Relaxed crystal structures

BaNi5Sb3 (Cmcm), relaxed in r2SCAN:
{"group": "Cmcm", "cell": {"a": 4.066, "b": 12.865, "c": 12.598}, "sites": [["Ba", "4c", 0, 0.1806, 0.25], ["Ni", "4a", 0, 0, 0], ["Ni", "8f", 0, 0.1808, 0.5712], ["Ni", "8f", 0, 0.4609, 0.1443], ["Sb", "4c", 0, 0.9053, 0.25], ["Sb", "8f", 0, 0.3726, 0.5352]]}

TbRhSb (Pnma), relaxed in r2SCAN:
{"group": "Pnma", "cell": {"a": 7.183, "b": 4.54, "c": 7.821}, "sites": [["Tb", "4c", 0.0096, 0.25, 0.2022], ["Rh", "4c", 0.3052, 0.25, 0.9173], ["Sb", "4c", 0.1941, 0.25, 0.5912]]}

AuTlSb (Pna21), relaxed in r2SCAN:
{"group": "Pna2_1", "cell": {"a": 6.644, "b": 14.638, "c": 6.616}, "sites": [["Au", "4a", 0.0389, 0.1085, 0], ["Au", "4a", 0.0394, 0.3585, 0.477], ["Tl", "4a", 0.0775, 0.7048, 0.3864], ["Tl", "4a", 0.1247, 0.4666, 0.1128], ["Sb", "4a", 0.1032, 0.9274, 0.1187], ["Sb", "4a", 0.1545, 0.1807, 0.3654]]}
